Relaxed structures from a DFT study of Ti(CH3CH(CH3)OH)(CH3CH(CH3)O)2(NH) adsorbed on N/Ti-terminated TiN(100)

They can include metastable forms and reference structures, such as a clean host or a free molecule. Learned potentials proposed many of the starting structures, and made any amorphous part.

A slab (C9H23N61O3Ti61), relaxed in rev-vdW-DF2 with the first 60 atoms held:
157
Lattice="12.3329 0 0 -5.8037 10.882 0 0 0 25" pbc="T T F"
N 0.01 0 6
Ti 7.627 0.363 6
N 2.912 0.726 6
Ti 10.529 1.088 6
N 5.814 1.451 6
Ti 1.098 1.814 6
N 8.716 2.176 6
Ti 4 2.539 6
N -0.715 2.902 6
Ti 6.902 3.265 6
N 2.186 3.627 6
Ti 9.804 3.99 6
N 5.088 4.353 6
Ti 0.373 4.715 6
N 7.99 5.078 6
Ti 3.275 5.441 6
N -1.441 5.804 6
Ti 6.177 6.167 6
N 1.461 6.529 6
Ti -3.255 6.892 6
N 4.363 7.255 6
Ti -0.353 7.617 6
N 7.265 7.98 6
Ti 2.549 8.343 6
N -2.166 8.706 6
Ti 5.451 9.068 6
N 0.736 9.431 6
Ti -3.98 9.794 6
N 3.637 10.156 6
Ti -1.078 10.519 6
Ti 0.01 0 8.115
N 7.627 0.363 8.115
Ti 2.912 0.726 8.115
N 10.529 1.088 8.115
Ti 5.814 1.451 8.115
N 1.098 1.814 8.115
Ti 8.716 2.176 8.115
N 4 2.539 8.115
Ti -0.715 2.902 8.115
N 6.902 3.265 8.115
Ti 2.186 3.627 8.115
N 9.804 3.99 8.115
Ti 5.088 4.353 8.115
N 0.373 4.715 8.115
Ti 7.99 5.078 8.115
N 3.275 5.441 8.115
Ti -1.441 5.804 8.115
N 6.177 6.167 8.115
Ti 1.461 6.529 8.115
N -3.255 6.892 8.115
Ti 4.363 7.255 8.115
N -0.353 7.617 8.115
Ti 7.265 7.98 8.115
N 2.549 8.343 8.115
Ti -2.166 8.706 8.115
N 5.451 9.068 8.115
Ti 0.736 9.431 8.115
N -3.98 9.794 8.115
Ti 3.637 10.156 8.115
N -1.078 10.519 8.115
Ti 7.637 0.359 10.228
N 2.907 0.723 10.243
Ti 10.539 1.061 10.232
N 5.813 1.451 10.239
Ti 1.081 1.789 10.236
N 8.72 2.175 10.237
Ti 3.997 2.541 10.209
N -0.716 2.898 10.24
Ti 6.899 3.264 10.217
N 2.187 3.626 10.243
Ti 9.811 3.988 10.215
N 5.089 4.358 10.244
Ti 0.38 4.712 10.213
N 7.988 5.079 10.246
Ti 3.286 5.466 10.234
N -1.444 5.805 10.244
Ti 6.165 6.195 10.224
N 1.465 6.532 10.241
Ti -3.278 6.906 10.232
Ti -0.349 7.61 10.213
Ti 2.578 8.345 10.233
N -2.168 8.707 10.246
N 0.738 9.428 10.239
Ti -4.011 9.79 10.223
Ti -1.08 10.523 10.216
N 4.367 7.262 10.266
N 7.265 7.98 10.258
N 3.645 10.152 10.255
N -5.798 10.877 10.266
Ti 5.467 9.063 10.391
Ti 2.934 0.729 12.23
Ti 5.815 1.45 12.228
Ti 8.716 2.196 12.227
Ti -0.723 2.92 12.229
Ti 2.189 3.626 12.225
Ti 5.096 4.331 12.23
Ti 7.99 5.057 12.232
Ti -1.446 5.806 12.234
Ti 1.44 6.526 12.23
Ti -2.147 8.714 12.233
Ti 0.714 9.422 12.223
N 6.174 6.126 12.338
N -3.944 9.815 12.334
Ti 3.563 10.207 12.311
Ti 0.035 0.068 12.397
N 7.607 0.372 12.381
N 10.515 1.11 12.366
N 1.115 1.837 12.38
N 4.004 2.537 12.388
N 6.901 3.262 12.397
N 9.806 3.99 12.392
N 0.373 4.715 12.391
N 3.265 5.42 12.383
N -3.22 6.871 12.39
Ti 4.323 7.198 12.384
N -0.352 7.616 12.392
Ti 7.348 7.932 12.413
N 2.521 8.344 12.365
N -1.077 10.521 12.396
N 5.464 9.065 12.452
Ti 5.72 8.965 14.373
N 7.239 7.989 14.5
O 4.312 7.467 14.567
O 3.57 9.901 14.628
O 6.405 10.826 14.561
H 3.308 8.934 14.689
H 8.309 1.616 14.78
H 0.755 2.447 14.765
H 2.52 5.496 14.778
H 7.986 7.497 14.995
H 1.859 0.197 15.07
H 0.974 10.57 15.057
H 10.056 1.429 15.167
H 4.997 5.614 15.154
C 0.852 0.405 15.496
C 9.035 1.243 15.524
C 4.332 6.416 15.539
C 0.7 1.907 15.721
C 2.925 5.862 15.732
C 3.015 10.644 15.765
C 1.554 10.268 15.944
H 2.256 6.646 16.126
H 1.43 9.184 16.097
H -0.267 2.128 16.201
H 1.503 2.283 16.374
H 2.929 5.024 16.448
H 8.87 1.801 16.457
H 5.929 7.315 16.704
H -4.932 9.447 16.651
H 3.598 10.328 16.652
C -5.083 10.524 16.812
H 1.136 10.784 16.821
C 4.908 6.934 16.854
H 6.25 10.693 17.247
H 4.273 7.742 17.257
H -4.335 10.87 17.543
H 4.95 6.133 17.608

A slab (C9H23N61O3Ti61), relaxed in rev-vdW-DF2 with the first 60 atoms held:
157
Lattice="12.3329 0 0 -5.8037 10.882 0 0 0 25" pbc="T T F"
N 0.01 0 6
Ti 7.627 0.363 6
N 2.912 0.726 6
Ti 10.529 1.088 6
N 5.814 1.451 6
Ti 1.098 1.814 6
N 8.716 2.176 6
Ti 4 2.539 6
N -0.715 2.902 6
Ti 6.902 3.265 6
N 2.186 3.627 6
Ti 9.804 3.99 6
N 5.088 4.353 6
Ti 0.373 4.715 6
N 7.99 5.078 6
Ti 3.275 5.441 6
N -1.441 5.804 6
Ti 6.177 6.167 6
N 1.461 6.529 6
Ti -3.255 6.892 6
N 4.363 7.255 6
Ti -0.353 7.617 6
N 7.265 7.98 6
Ti 2.549 8.343 6
N -2.166 8.706 6
Ti 5.451 9.068 6
N 0.736 9.431 6
Ti -3.98 9.794 6
N 3.637 10.156 6
Ti -1.078 10.519 6
Ti 0.01 0 8.115
N 7.627 0.363 8.115
Ti 2.912 0.726 8.115
N 10.529 1.088 8.115
Ti 5.814 1.451 8.115
N 1.098 1.814 8.115
Ti 8.716 2.176 8.115
N 4 2.539 8.115
Ti -0.715 2.902 8.115
N 6.902 3.265 8.115
Ti 2.186 3.627 8.115
N 9.804 3.99 8.115
Ti 5.088 4.353 8.115
N 0.373 4.715 8.115
Ti 7.99 5.078 8.115
N 3.275 5.441 8.115
Ti -1.441 5.804 8.115
N 6.177 6.167 8.115
Ti 1.461 6.529 8.115
N -3.255 6.892 8.115
Ti 4.363 7.255 8.115
N -0.353 7.617 8.115
Ti 7.265 7.98 8.115
N 2.549 8.343 8.115
Ti -2.166 8.706 8.115
N 5.451 9.068 8.115
Ti 0.736 9.431 8.115
N -3.98 9.794 8.115
Ti 3.637 10.156 8.115
N -1.078 10.519 8.115
Ti 7.637 0.358 10.228
N 2.907 0.723 10.243
Ti 10.54 1.061 10.232
N 5.814 1.451 10.241
Ti 1.082 1.789 10.235
N 8.719 2.175 10.239
Ti 3.998 2.541 10.21
N -0.715 2.898 10.241
Ti 6.898 3.264 10.215
N 2.188 3.626 10.243
Ti 9.812 3.99 10.214
N 5.088 4.359 10.244
Ti 0.38 4.712 10.213
N 7.987 5.079 10.245
Ti 3.287 5.466 10.234
N -1.444 5.805 10.243
Ti 6.164 6.196 10.223
N 1.465 6.532 10.241
Ti -3.278 6.906 10.232
Ti -0.349 7.61 10.213
Ti 2.578 8.345 10.232
N -2.169 8.707 10.245
N 0.738 9.428 10.241
Ti -4.012 9.79 10.223
Ti -1.081 10.524 10.214
N 4.367 7.263 10.265
N 7.264 7.98 10.258
N 3.645 10.152 10.252
N -5.798 10.876 10.267
Ti 5.467 9.063 10.393
Ti 2.935 0.728 12.23
Ti 5.815 1.45 12.232
Ti 8.713 2.198 12.224
Ti -0.722 2.92 12.23
Ti 2.19 3.626 12.225
Ti 5.095 4.331 12.23
Ti 7.99 5.058 12.232
Ti -1.446 5.806 12.234
Ti 1.44 6.525 12.23
Ti -2.148 8.714 12.232
Ti 0.713 9.422 12.223
N 6.174 6.126 12.336
N -3.943 9.815 12.332
Ti 3.573 10.204 12.307
Ti 0.036 0.066 12.401
N 7.613 0.373 12.387
N 10.516 1.111 12.37
N 1.115 1.836 12.377
N 4.004 2.537 12.388
N 6.901 3.263 12.395
N 9.805 3.99 12.392
N 0.373 4.715 12.391
N 3.265 5.42 12.382
N -3.221 6.872 12.389
Ti 4.323 7.2 12.386
N -0.353 7.616 12.391
Ti 7.344 7.933 12.414
N 2.52 8.344 12.368
N -1.077 10.52 12.395
N 5.463 9.065 12.459
Ti 5.707 8.96 14.383
N 7.235 7.993 14.492
O 4.32 7.452 14.561
O 3.54 9.917 14.638
O 6.422 10.814 14.558
H 0.843 2.416 14.747
H 3.206 8.977 14.656
H 9.69 1.586 14.843
H 2.449 5.558 14.769
H 7.611 0.125 14.896
H 1.888 0.141 15.037
H 4.941 5.545 15.04
H 7.991 7.527 14.998
C 0.893 0.374 15.479
C 4.333 6.362 15.488
C 2.706 10.774 15.495
C 0.781 1.879 15.704
C 2.911 5.861 15.719
C 9.28 1.164 15.774
H 8.616 1.904 16.243
H -0.175 2.129 16.189
H 2.296 6.653 16.178
H 10.128 0.968 16.447
H 1.6 2.232 16.35
H 2.908 4.99 16.393
H 1.768 9.091 16.505
H 6.019 7.126 16.62
H -4.915 9.416 16.637
C 2.318 10.014 16.749
C 4.99 6.783 16.799
C -5.033 10.497 16.799
H 4.413 7.595 17.273
H 3.208 9.75 17.341
H 6.317 10.69 17.261
H 1.663 10.639 17.372
H 5.026 5.939 17.505
H -4.257 10.823 17.509

A slab (C9H23N61O3Ti61), relaxed in rev-vdW-DF2 with the first 60 atoms held:
157
Lattice="12.3329 0 0 -5.8037 10.882 0 0 0 25" pbc="T T F"
N 0.01 0 6
Ti 7.627 0.363 6
N 2.912 0.726 6
Ti 10.529 1.088 6
N 5.814 1.451 6
Ti 1.098 1.814 6
N 8.716 2.176 6
Ti 4 2.539 6
N -0.715 2.902 6
Ti 6.902 3.265 6
N 2.186 3.627 6
Ti 9.804 3.99 6
N 5.088 4.353 6
Ti 0.373 4.715 6
N 7.99 5.078 6
Ti 3.275 5.441 6
N -1.441 5.804 6
Ti 6.177 6.167 6
N 1.461 6.529 6
Ti -3.255 6.892 6
N 4.363 7.255 6
Ti -0.353 7.617 6
N 7.265 7.98 6
Ti 2.549 8.343 6
N -2.166 8.706 6
Ti 5.451 9.068 6
N 0.736 9.431 6
Ti -3.98 9.794 6
N 3.637 10.156 6
Ti -1.078 10.519 6
Ti 0.01 0 8.115
N 7.627 0.363 8.115
Ti 2.912 0.726 8.115
N 10.529 1.088 8.115
Ti 5.814 1.451 8.115
N 1.098 1.814 8.115
Ti 8.716 2.176 8.115
N 4 2.539 8.115
Ti -0.715 2.902 8.115
N 6.902 3.265 8.115
Ti 2.186 3.627 8.115
N 9.804 3.99 8.115
Ti 5.088 4.353 8.115
N 0.373 4.715 8.115
Ti 7.99 5.078 8.115
N 3.275 5.441 8.115
Ti -1.441 5.804 8.115
N 6.177 6.167 8.115
Ti 1.461 6.529 8.115
N -3.255 6.892 8.115
Ti 4.363 7.255 8.115
N -0.353 7.617 8.115
Ti 7.265 7.98 8.115
N 2.549 8.343 8.115
Ti -2.166 8.706 8.115
N 5.451 9.068 8.115
Ti 0.736 9.431 8.115
N -3.98 9.794 8.115
Ti 3.637 10.156 8.115
N -1.078 10.519 8.115
Ti 7.623 0.37 10.212
Ti 10.552 1.075 10.231
N 5.809 1.449 10.245
Ti 1.109 1.784 10.223
N 8.718 2.175 10.243
Ti 3.987 2.515 10.236
N -0.713 2.901 10.244
Ti 6.896 3.269 10.213
N 2.188 3.622 10.241
Ti 9.796 3.99 10.212
N 5.088 4.353 10.247
Ti 0.379 4.714 10.216
N 7.99 5.083 10.242
Ti 3.281 5.441 10.214
N -1.444 5.804 10.242
Ti 6.191 6.192 10.239
N 1.462 6.528 10.239
Ti -3.265 6.919 10.231
N 4.369 7.258 10.239
Ti -0.361 7.623 10.226
Ti 2.555 8.336 10.219
Ti 5.482 9.071 10.224
N 0.733 9.434 10.237
N 3.639 10.155 10.243
Ti -1.108 10.517 10.229
N 0.009 0 10.262
N 2.907 0.718 10.264
N 7.27 7.986 10.268
N -2.175 8.71 10.253
Ti -3.997 9.801 10.393
Ti 5.833 1.454 12.233
Ti 8.72 2.175 12.233
Ti -0.718 2.923 12.228
Ti 2.182 3.648 12.229
Ti 5.089 4.351 12.23
Ti 8 5.063 12.234
Ti -1.439 5.782 12.225
Ti 1.461 6.528 12.227
Ti 4.344 7.254 12.236
Ti 0.758 9.44 12.219
Ti 3.615 10.151 12.227
N 1.095 1.85 12.327
Ti -2.097 8.664 12.308
N 5.416 9.055 12.321
Ti 12.256 0.047 12.426
N 7.626 0.365 12.39
Ti 2.941 0.777 12.386
N 10.494 1.109 12.393
N 4.011 2.558 12.393
N 6.903 3.264 12.391
N 9.803 3.991 12.391
N 0.374 4.716 12.395
N 3.272 5.441 12.39
N 6.166 6.141 12.381
N -3.236 6.869 12.372
N -0.337 7.605 12.38
Ti 7.238 7.917 12.403
N 2.547 8.343 12.397
N -1.049 10.517 12.366
N -3.993 9.8 12.457
Ti -4.227 9.921 14.382
O 7.406 8.056 14.531
N -5.769 10.858 14.522
O 2.961 0.547 14.555
H 4.769 6.92 14.636
O -2.099 8.938 14.64
H 1.494 2.779 14.741
H 0.473 8.124 14.731
H -1.726 9.856 14.735
H 6.74 5.45 14.916
H 11.632 0.475 15.025
H 3.964 2.282 14.955
H 4.905 8.681 15.03
H -1.71 7.011 15.142
C 3.207 1.64 15.447
C 5.129 7.662 15.373
C 6.633 7.5 15.594
C -1.511 7.995 15.599
C 1.956 2.475 15.693
C -0.016 8.236 15.71
C 7.024 6.039 15.803
H 8.109 5.937 15.954
H 0.189 9.245 16.105
H 1.2 1.895 16.244
H 2.209 3.378 16.271
H 4.579 7.467 16.308
H 0.433 7.507 16.401
H 6.884 8.068 16.517
H 4.715 0.545 16.572
H 6.506 5.614 16.678
C 3.792 1.117 16.755
H -3.306 7.991 16.817
C -2.221 8.1 16.938
H 3.066 0.466 17.269
H 4.041 1.949 17.431
H -2.008 9.065 17.421
H -1.871 7.3 17.608

A slab (C9H23N61O3Ti61), relaxed in rev-vdW-DF2 with the first 60 atoms held:
157
Lattice="12.3329 0 0 -5.8037 10.882 0 0 0 25" pbc="T T F"
N 0.01 0 6
Ti 7.627 0.363 6
N 2.912 0.726 6
Ti 10.529 1.088 6
N 5.814 1.451 6
Ti 1.098 1.814 6
N 8.716 2.176 6
Ti 4 2.539 6
N -0.715 2.902 6
Ti 6.902 3.265 6
N 2.186 3.627 6
Ti 9.804 3.99 6
N 5.088 4.353 6
Ti 0.373 4.715 6
N 7.99 5.078 6
Ti 3.275 5.441 6
N -1.441 5.804 6
Ti 6.177 6.167 6
N 1.461 6.529 6
Ti -3.255 6.892 6
N 4.363 7.255 6
Ti -0.353 7.617 6
N 7.265 7.98 6
Ti 2.549 8.343 6
N -2.166 8.706 6
Ti 5.451 9.068 6
N 0.736 9.431 6
Ti -3.98 9.794 6
N 3.637 10.156 6
Ti -1.078 10.519 6
Ti 0.01 0 8.115
N 7.627 0.363 8.115
Ti 2.912 0.726 8.115
N 10.529 1.088 8.115
Ti 5.814 1.451 8.115
N 1.098 1.814 8.115
Ti 8.716 2.176 8.115
N 4 2.539 8.115
Ti -0.715 2.902 8.115
N 6.902 3.265 8.115
Ti 2.186 3.627 8.115
N 9.804 3.99 8.115
Ti 5.088 4.353 8.115
N 0.373 4.715 8.115
Ti 7.99 5.078 8.115
N 3.275 5.441 8.115
Ti -1.441 5.804 8.115
N 6.177 6.167 8.115
Ti 1.461 6.529 8.115
N -3.255 6.892 8.115
Ti 4.363 7.255 8.115
N -0.353 7.617 8.115
Ti 7.265 7.98 8.115
N 2.549 8.343 8.115
Ti -2.166 8.706 8.115
N 5.451 9.068 8.115
Ti 0.736 9.431 8.115
N -3.98 9.794 8.115
Ti 3.637 10.156 8.115
N -1.078 10.519 8.115
N 0.014 0.002 10.24
Ti 7.604 0.376 10.232
Ti 10.535 1.083 10.214
Ti 1.129 1.817 10.232
N 8.714 2.177 10.244
N -0.713 2.899 10.238
Ti 6.871 3.262 10.224
Ti 9.8 3.995 10.219
Ti 0.38 4.709 10.228
N 7.985 5.075 10.239
Ti 3.285 5.415 10.232
N -1.442 5.804 10.239
Ti 6.163 6.143 10.236
N 1.465 6.528 10.238
Ti -3.26 6.891 10.213
N 4.363 7.25 10.242
Ti -0.358 7.618 10.216
N 7.266 7.98 10.243
Ti 2.556 8.344 10.213
N -2.167 8.711 10.244
Ti 5.457 9.065 10.213
N 0.732 9.432 10.246
Ti -3.966 9.82 10.235
N 3.635 10.159 10.243
Ti -1.09 10.549 10.224
N 2.916 0.732 10.269
N 5.814 1.451 10.26
N 2.195 3.623 10.254
N 5.083 4.346 10.265
Ti 4.014 2.529 10.394
Ti 12.325 -0.001 12.23
Ti 8.737 2.184 12.228
Ti -0.733 2.893 12.226
Ti 8.01 5.08 12.234
Ti -1.442 5.802 12.228
Ti 1.458 6.553 12.222
Ti 4.356 7.276 12.231
Ti 7.265 7.98 12.225
Ti -2.159 8.683 12.23
Ti 0.736 9.411 12.232
Ti 3.633 10.159 12.234
N 6.935 3.28 12.325
Ti 2.108 3.669 12.31
N -1.079 10.478 12.337
N 7.662 0.342 12.391
Ti 2.868 0.67 12.402
N 10.531 1.086 12.391
Ti 5.898 1.405 12.422
N 1.073 1.817 12.367
N 9.805 3.99 12.397
Ti 5.125 4.417 12.387
N 0.354 4.729 12.38
N 3.261 5.467 12.366
N 6.188 6.192 12.382
N -3.252 6.89 12.39
N -0.354 7.615 12.397
N 2.551 8.343 12.393
N 5.451 9.07 12.391
N -3.992 9.77 12.38
N 4.012 2.535 12.45
Ti 4.221 2.374 14.372
N 5.789 1.474 14.511
O 2.903 0.889 14.562
O 2.375 3.817 14.627
O 4.895 4.309 14.559
H 3.089 4.519 14.666
H 7.555 5.366 14.675
H -0.41 3.439 14.791
H -4.492 9.642 14.777
H 6.527 0.984 15.02
H 7.376 3.607 15.049
H 0.482 5.734 14.992
H 5.603 6.882 14.97
H 0.634 2.035 15.207
H -2.025 10.005 15.172
C 7.181 4.626 15.408
C 0.281 3.019 15.542
C -2.78 10.735 15.539
C 5.685 4.827 15.638
C -4.119 10.029 15.735
C 1.45 3.96 15.758
C 1.032 5.415 15.892
C 5.341 6.296 15.866
H 1.9 6.077 16.032
H 4.268 6.429 16.07
H -4.865 10.727 16.149
H 7.74 4.796 16.342
H -4.012 9.185 16.435
H -0.283 2.904 16.48
H 5.409 4.254 16.55
H 4.5 0.936 16.718
H 2.014 3.644 16.657
H 5.905 6.704 16.72
H 0.37 5.537 16.762
C 3.523 0.445 16.857
H 2.794 1.178 17.241
H -2.155 10.543 17.619
